Relaxed structures: Pm-3m ScAl3(111) on Fd-3m Fe3O4(111)

1 cell of ScAl3(111) on 1 of Fe3O4(111), with [1-10] along [10-1]; the film is strained by +2.1% and +2.1% in the plane and −0.8% along its normal. The learned potential PET-MAD placed the film on the substrate, for up to three pairs of terminations. DFT then relaxed up to 6 Å on each side of the interface, with the rest of the substrate held and the rest of the film rigid, and the same atoms of each slab alone.

The interface (15 Al, 18 Fe, 24 O and 5 Sc atoms), relaxed in r2SCAN+rVV10:
62
Lattice="5.8903 0 0 -2.9452 5.1012 0 0 0 38.4" pbc="T T F"
Fe 0 3.401 6.808
O 0 1.636 7.432
O -1.528 4.283 7.432
O 1.528 4.283 7.432
O 2.945 1.7 7.478
Fe 1.473 0.85 8.612
Fe 4.418 0.85 8.612
Fe 2.945 3.401 8.612
O 0 0 9.746
O 2.945 0.064 9.792
O 1.528 2.518 9.792
O 4.362 2.518 9.792
Fe 0 3.401 10.415
Fe 2.945 1.7 11.017
Fe 0 0 11.618
O 1.528 0.882 12.242
O 4.362 0.882 12.242
O 2.945 3.337 12.242
O 0 3.401 12.287
Fe 2.945 0 13.421
Fe -1.473 2.551 13.421
Fe 1.473 2.551 13.421
O 2.945 1.7 14.556
O 0 1.765 14.601
O -1.417 4.219 14.601
O 1.417 4.219 14.601
Fe 0.003 0.002 15.232
Fe 0.002 3.402 15.831
Fe 2.954 1.701 16.441
O -1.397 2.594 17.046
O 1.413 2.578 17.059
O -0.006 5.031 17.054
O 2.941 5.099 17.091
Fe 1.472 4.242 18.236
Fe 0.011 1.693 18.261
Fe -1.466 4.252 18.273
O 1.431 0.812 19.361
O 4.501 0.804 19.362
O 2.958 3.466 19.356
O 0.012 3.396 19.462
Fe 2.946 1.703 20.111
Fe 2.925 5.094 20.614
Sc -0.033 3.406 21.439
Al 1.543 0.91 22.293
Al 4.308 0.9 22.296
Al 2.917 3.292 22.301
Al -1.455 2.563 24.492
Al 1.437 2.561 24.491
Al -0.011 5.065 24.49
Sc 2.937 5.098 24.589
Al 0 1.686 26.887
Sc 2.946 1.69 26.884
Al -1.474 4.244 26.886
Al 1.473 4.239 26.882
Al 1.484 0.846 29.245
Al 4.402 0.846 29.246
Sc -0.001 3.387 29.19
Al 2.944 3.375 29.244
Sc 2.94 5.089 31.546
Al 2.94 0.023 31.614
Al 1.506 2.521 31.612
Al 4.386 2.524 31.612

The strained slab of Pm-3m ScAl3(111) alone (15 Al and 5 Sc atoms), relaxed in r2SCAN+rVV10:
20
Lattice="5.8903 0 0 -2.9452 5.1012 0 0 0 23.04" pbc="T T F"
Al 1.504 0.881 6.728
Al 4.378 0.87 6.72
Al 2.932 3.353 6.729
Sc -0.003 3.399 6.877
Al 1.497 2.533 9.148
Al 2.939 0.028 9.15
Sc 5.885 0 9.182
Al 4.388 2.537 9.151
Al -0.004 1.695 11.522
Sc 2.943 1.699 11.518
Al 1.47 4.248 11.516
Al -1.478 4.253 11.52
Sc -0.005 3.396 13.825
Al 1.481 0.855 13.879
Al 4.398 0.855 13.881
Al 2.94 3.384 13.879
Al 2.937 0.032 16.248
Al 1.502 2.53 16.246
Al 4.382 2.533 16.247
Sc 2.936 5.098 16.18

The interface (15 Al, 18 Fe, 24 O and 5 Sc atoms), relaxed in r2SCAN+rVV10:
62
Lattice="5.8903 0 0 -2.9452 5.1012 0 0 0 38.4" pbc="T T F"
Fe 0 0 6.827
Fe 0 3.401 7.428
O 0 1.636 8.052
O 2.945 1.7 8.097
O -1.528 4.283 8.052
O 1.528 4.283 8.052
Fe 1.473 0.85 9.231
Fe 4.418 0.85 9.231
Fe 2.945 3.401 9.231
O 0 0 10.365
O 2.945 0.064 10.411
O 1.528 2.518 10.411
O 4.362 2.518 10.411
Fe 0 3.401 11.035
Fe 2.945 1.7 11.636
Fe 0 0 12.237
O 1.528 0.882 12.861
O 4.362 0.882 12.861
O 2.945 3.337 12.861
O 0 3.401 12.906
Fe 2.945 0 14.041
Fe -1.473 2.551 14.041
Fe 1.473 2.551 14.041
O 2.945 1.7 15.175
O 0 1.765 15.22
O -1.417 4.219 15.22
O 1.417 4.219 15.22
Fe -2.944 5.1 15.841
Fe -0.007 3.405 16.448
Fe 2.961 1.694 17.047
O -1.416 2.594 17.696
O 1.436 2.572 17.716
O -0.01 5.034 17.696
O 2.941 5.1 17.705
Fe 0.037 1.662 18.866
Fe 1.52 4.239 18.865
Fe -1.5 4.271 18.883
O 0.024 3.387 19.963
O 4.593 0.75 20.069
O 1.384 0.761 20.112
O 2.98 3.528 20.109
Fe 2.993 1.677 20.453
Sc 0.033 3.385 21.921
Al 1.362 0.746 21.981
Al 4.609 0.743 21.961
Al 2.984 3.555 21.98
Sc 2.98 1.684 24.21
Al 0.033 1.712 24.273
Al -1.41 4.219 24.274
Al 1.482 4.222 24.273
Al -1.442 2.533 26.604
Al 1.506 2.534 26.598
Sc -2.91 5.085 26.6
Al 0.036 5.088 26.602
Sc 0.03 3.385 28.907
Al 1.493 0.828 28.961
Al 4.463 0.827 28.962
Al 2.976 3.402 28.963
Al 0.034 1.646 31.328
Sc 2.975 1.688 31.262
Al -1.469 4.255 31.329
Al 1.533 4.256 31.33
